Relaxed structures: Sc10In3Sb3

One point defect at a time was put into Sc10In3Sb3: In vacancy; Sb vacancy. The perfect cell has 32 atoms. Its lattice was held, and the atoms relaxed.

Sc10In3Sb3 (P-62m), relaxed in r2SCAN:
{"group": "P-62m", "cell": {"a": 8.415, "c": 6.087}, "sites": [["In", "3f", 0, 0.6063, 0], ["Sb", "3g", 0, 0.3943, 0.5], ["Sc", "3f", 0, 0.2365, 0], ["Sc", "3g", 0, 0.7636, 0.5], ["Sc", "4h", "1/3", "2/3", 0.2466]]}

Sc10In3Sb3 (P-62m), relaxed in r2SCAN+SOC:
{"group": "P-62m", "cell": {"a": 8.414, "c": 6.085}, "sites": [["In", "3f", 0, 0.6064, 0], ["Sb", "3g", 0, 0.3942, 0.5], ["Sc", "3f", 0, 0.2367, 0], ["Sc", "3g", 0, 0.7635, 0.5], ["Sc", "4h", "1/3", "2/3", 0.2466]]}

A neutral In vacancy in Sc10In3Sb3 (P-62m), 32-atom cell, relaxed in r2SCAN:
{"group": "Amm2", "cell": {"a": 12.173, "b": 14.575, "c": 8.415}, "sites": [["In", "2b", 0.5, 0, 0.6072], ["In", "4d", 0, 0.1956, 0.1958], ["In", "4e", 0.5, 0.1966, 0.1977], ["Sb", "4c", 0.2442, 0, 0.3961], ["Sb", "8f", 0.2484, 0.1968, 0.8033], ["Sc", "2a", 0, 0, 0.2326], ["Sc", "2b", 0.5, 0, 0.2385], ["Sc", "4c", 0.2588, 0, 0.7608], ["Sc", "4d", 0, 0.1186, 0.8752], ["Sc", "4e", 0.5, 0.1186, 0.8822], ["Sc", "8f", 0.1237, 0.1665, 0.5029], ["Sc", "8f", 0.2488, 0.1185, 0.1188], ["Sc", "8f", 0.3752, 0.1672, 0.5003]]}

A neutral In vacancy in Sc10In3Sb3 (P-62m), 32-atom cell, relaxed in PBEsol:
{"group": "Amm2", "cell": {"a": 11.988, "b": 14.447, "c": 8.341}, "sites": [["In", "2b", 0.5, 0, 0.6061], ["In", "4d", 0, 0.1965, 0.1957], ["In", "4e", 0.5, 0.1971, 0.1985], ["Sb", "4c", 0.2466, 0, 0.396], ["Sb", "8f", 0.2483, 0.1975, 0.8031], ["Sc", "2a", 0, 0, 0.2318], ["Sc", "2b", 0.5, 0, 0.2374], ["Sc", "4c", 0.2574, 0, 0.7615], ["Sc", "4d", 0, 0.1179, 0.8754], ["Sc", "4e", 0.5, 0.1179, 0.8828], ["Sc", "8f", 0.124, 0.1652, 0.5029], ["Sc", "8f", 0.2485, 0.1183, 0.1183], ["Sc", "8f", 0.3747, 0.1674, 0.5007]]}

A neutral In vacancy in Sc10In3Sb3 (P-62m), 32-atom cell, relaxed in r2SCAN+SOC:
{"group": "Amm2", "cell": {"a": 12.17, "b": 14.574, "c": 8.414}, "sites": [["In", "2b", 0.5, 0, 0.6072], ["In", "4d", 0, 0.1956, 0.1957], ["In", "4e", 0.5, 0.1966, 0.1977], ["Sb", "4c", 0.2442, 0, 0.3961], ["Sb", "8f", 0.2484, 0.1968, 0.8033], ["Sc", "2a", 0, 0, 0.2326], ["Sc", "2b", 0.5, 0, 0.2385], ["Sc", "4c", 0.2588, 0, 0.7607], ["Sc", "4d", 0, 0.1186, 0.8751], ["Sc", "4e", 0.5, 0.1187, 0.8821], ["Sc", "8f", 0.1237, 0.1665, 0.5029], ["Sc", "8f", 0.2488, 0.1186, 0.1188], ["Sc", "8f", 0.3753, 0.1672, 0.5003]]}

A neutral Sb vacancy in Sc10In3Sb3 (P-62m), 32-atom cell, relaxed in r2SCAN:
{"group": "Amm2", "cell": {"a": 12.173, "b": 14.575, "c": 8.415}, "sites": [["In", "4c", 0.2554, 0, 0.6037], ["In", "8f", 0.2508, 0.1973, 0.1957], ["Sb", "2a", 0, 0, 0.394], ["Sb", "4d", 0, 0.197, 0.8024], ["Sb", "4e", 0.5, 0.1963, 0.8047], ["Sc", "2a", 0, 0, 0.762], ["Sc", "2b", 0.5, 0, 0.7713], ["Sc", "4c", 0.2415, 0, 0.2367], ["Sc", "4d", 0, 0.119, 0.1182], ["Sc", "4e", 0.5, 0.1178, 0.1265], ["Sc", "8f", 0.1275, 0.1668, 0.5001], ["Sc", "8f", 0.2511, 0.118, 0.8817], ["Sc", "8f", 0.3746, 0.1653, 0.4958]]}

A neutral Sb vacancy in Sc10In3Sb3 (P-62m), 32-atom cell, relaxed in PBEsol:
{"group": "Amm2", "cell": {"a": 11.988, "b": 14.447, "c": 8.341}, "sites": [["In", "4c", 0.2462, 0, 0.6034], ["In", "8f", 0.2486, 0.1982, 0.196], ["Sb", "2b", 0.5, 0, 0.3948], ["Sb", "4d", 0, 0.1971, 0.8044], ["Sb", "4e", 0.5, 0.1973, 0.802], ["Sc", "2a", 0, 0, 0.7737], ["Sc", "2b", 0.5, 0, 0.7625], ["Sc", "4c", 0.2572, 0, 0.2355], ["Sc", "4d", 0, 0.1176, 0.1255], ["Sc", "4e", 0.5, 0.1187, 0.1181], ["Sc", "8f", 0.1246, 0.1637, 0.4957], ["Sc", "8f", 0.2487, 0.1174, 0.8825], ["Sc", "8f", 0.3728, 0.167, 0.4998]]}

A neutral Sb vacancy in Sc10In3Sb3 (P-62m), 32-atom cell, relaxed in r2SCAN+SOC:
{"group": "Amm2", "cell": {"a": 12.17, "b": 14.574, "c": 8.414}, "sites": [["In", "4c", 0.2554, 0, 0.6037], ["In", "8f", 0.2508, 0.1972, 0.1957], ["Sb", "2a", 0, 0, 0.3939], ["Sb", "4d", 0, 0.1969, 0.8024], ["Sb", "4e", 0.5, 0.1962, 0.8048], ["Sc", "2a", 0, 0, 0.7619], ["Sc", "2b", 0.5, 0, 0.7711], ["Sc", "4c", 0.2417, 0, 0.2368], ["Sc", "4d", 0, 0.119, 0.1182], ["Sc", "4e", 0.5, 0.1178, 0.1266], ["Sc", "8f", 0.1275, 0.1668, 0.5001], ["Sc", "8f", 0.2511, 0.118, 0.8816], ["Sc", "8f", 0.3746, 0.1653, 0.4959]]}
